Relaxed structures: P63/mmc NbSe2(0001) on Im-3m Mo(110)

6 cells of NbSe2(0001) on 9 of Mo(110), with [11-20] along [3-3-1]; the film is strained by +3.5% and −2.4% in the plane and +0.1% along its normal. The learned potential PET-MAD placed the film on the substrate, for up to three pairs of terminations. DFT then relaxed up to 6 Å on each side of the interface, with the rest of the substrate held and the rest of the film rigid, and the same atoms of each slab alone.

The interface (54 Mo, 12 Nb and 24 Se atoms), relaxed in r2SCAN+rVV10:
90
Lattice="-6.3629 2.571 0 -5.4539 -7.713 0 0 0 36" pbc="T T F"
Mo -7.273 -6.425 6.572
Mo -4.546 -6.425 6.572
Mo -8.182 -3.854 6.572
Mo -5.455 -3.854 6.572
Mo -2.728 -3.854 6.572
Mo -6.364 -1.283 6.572
Mo -3.637 -1.283 6.572
Mo -0.91 -1.283 6.572
Mo -4.546 1.288 6.572
Mo -9.09 -5.142 8.692
Mo -6.363 -5.142 8.692
Mo -3.636 -5.142 8.692
Mo -7.272 -2.571 8.692
Mo -4.545 -2.571 8.692
Mo -1.818 -2.571 8.692
Mo -5.454 0 8.692
Mo -2.727 0 8.692
Mo 0 0 8.692
Mo -7.272 -6.428 10.918
Mo -4.545 -6.428 10.918
Mo -8.181 -3.856 10.918
Mo -5.454 -3.857 10.918
Mo -2.727 -3.857 10.918
Mo -6.363 -1.285 10.918
Mo -3.636 -1.286 10.918
Mo -0.909 -1.286 10.918
Mo -4.545 1.286 10.918
Mo -9.094 -5.141 13.141
Mo -6.367 -5.143 13.135
Mo -9.996 -2.571 13.138
Mo -7.277 -2.565 13.131
Mo -4.542 -2.567 13.142
Mo -1.818 -2.568 13.149
Mo -5.452 -0.002 13.155
Mo -2.726 -0.003 13.154
Mo -6.365 2.565 13.151
Mo -4.549 -6.411 15.347
Mo -8.197 -3.87 15.347
Mo -5.455 -3.85 15.32
Mo -7.276 -6.433 15.373
Mo -2.72 -3.847 15.371
Mo -6.378 -1.289 15.358
Mo -3.598 -1.286 15.406
Mo -0.915 -1.278 15.406
Mo -4.536 1.273 15.379
Mo -3.7 -5.163 17.513
Mo -9.101 -5.098 17.5
Mo -6.387 -5.142 17.494
Mo -4.538 -2.604 17.485
Mo -7.233 -2.545 17.473
Mo -5.419 0.012 17.484
Mo -0.004 -0.004 17.513
Mo -2.723 0.019 17.617
Mo -8.152 -0.052 17.701
Se -9.967 -3.936 19.833
Se -1.17 -0.872 19.762
Se -4.003 -3.086 19.922
Se -7.171 -1.821 19.93
Se -4.344 0.33 19.857
Se -6.879 -5.184 19.986
Nb -1.991 -2.733 21.521
Nb -5.504 1.965 21.515
Nb -4.833 -4.947 21.567
Nb -8.078 -3.613 21.638
Nb -5.146 -1.448 21.58
Nb -2.323 0.659 21.562
Se -6.863 -5.233 23.209
Se -10.078 -3.966 23.21
Se -3.972 -3.074 23.182
Se -7.175 -1.754 23.19
Se -1.122 -0.919 23.157
Se -4.322 0.391 23.189
Se -5.675 -6.879 26.193
Se -8.856 -5.593 26.193
Se -5.978 -3.451 26.193
Se -9.159 -2.165 26.193
Se -3.099 -1.308 26.193
Se -6.281 -0.023 26.193
Nb -4.799 -5.044 27.832
Nb -7.981 -3.758 27.832
Nb -5.102 -1.615 27.832
Nb -8.284 -0.33 27.832
Nb -2.224 0.527 27.832
Nb -5.405 1.813 27.832
Se -5.671 -6.88 29.492
Se -8.852 -5.595 29.492
Se -5.974 -3.452 29.492
Se -9.155 -2.167 29.492
Se -3.096 -1.31 29.492
Se -6.277 -0.024 29.492

The strained slab of P63/mmc NbSe2(0001) alone (12 Nb and 24 Se atoms), relaxed in r2SCAN+rVV10:
36
Lattice="-6.3629 2.571 0 -5.4539 -7.713 0 0 0 23.04" pbc="T T F"
Se -6.92 -5.198 6.612
Se -7.223 -1.774 6.617
Se -1.162 -0.916 6.613
Se -10.083 -3.922 6.664
Se -4.026 -3.065 6.675
Se -4.325 0.367 6.671
Nb -4.966 -4.913 8.305
Nb -8.043 -3.601 8.305
Nb -1.975 -2.742 8.305
Nb -5.264 -1.461 8.305
Nb -2.27 0.689 8.305
Nb -5.574 1.966 8.305
Se -10.083 -3.918 9.931
Se -4.027 -3.062 9.92
Se -4.325 0.371 9.924
Se -6.921 -5.197 9.981
Se -7.225 -1.773 9.977
Se -1.163 -0.915 9.981
Se -5.71 -6.837 12.989
Se -8.892 -5.552 12.989
Se -6.013 -3.409 12.989
Se -9.195 -2.124 12.989
Se -3.135 -1.267 12.989
Se -6.316 0.019 12.989
Nb -4.834 -5.002 14.628
Nb -8.016 -3.716 14.628
Nb -5.137 -1.574 14.628
Nb -8.319 -0.288 14.628
Nb -2.259 0.569 14.628
Nb -5.44 1.854 14.628
Se -5.706 -6.838 16.288
Se -8.888 -5.553 16.288
Se -6.009 -3.41 16.288
Se -9.191 -2.125 16.288
Se -3.131 -1.268 16.288
Se -6.312 0.018 16.288
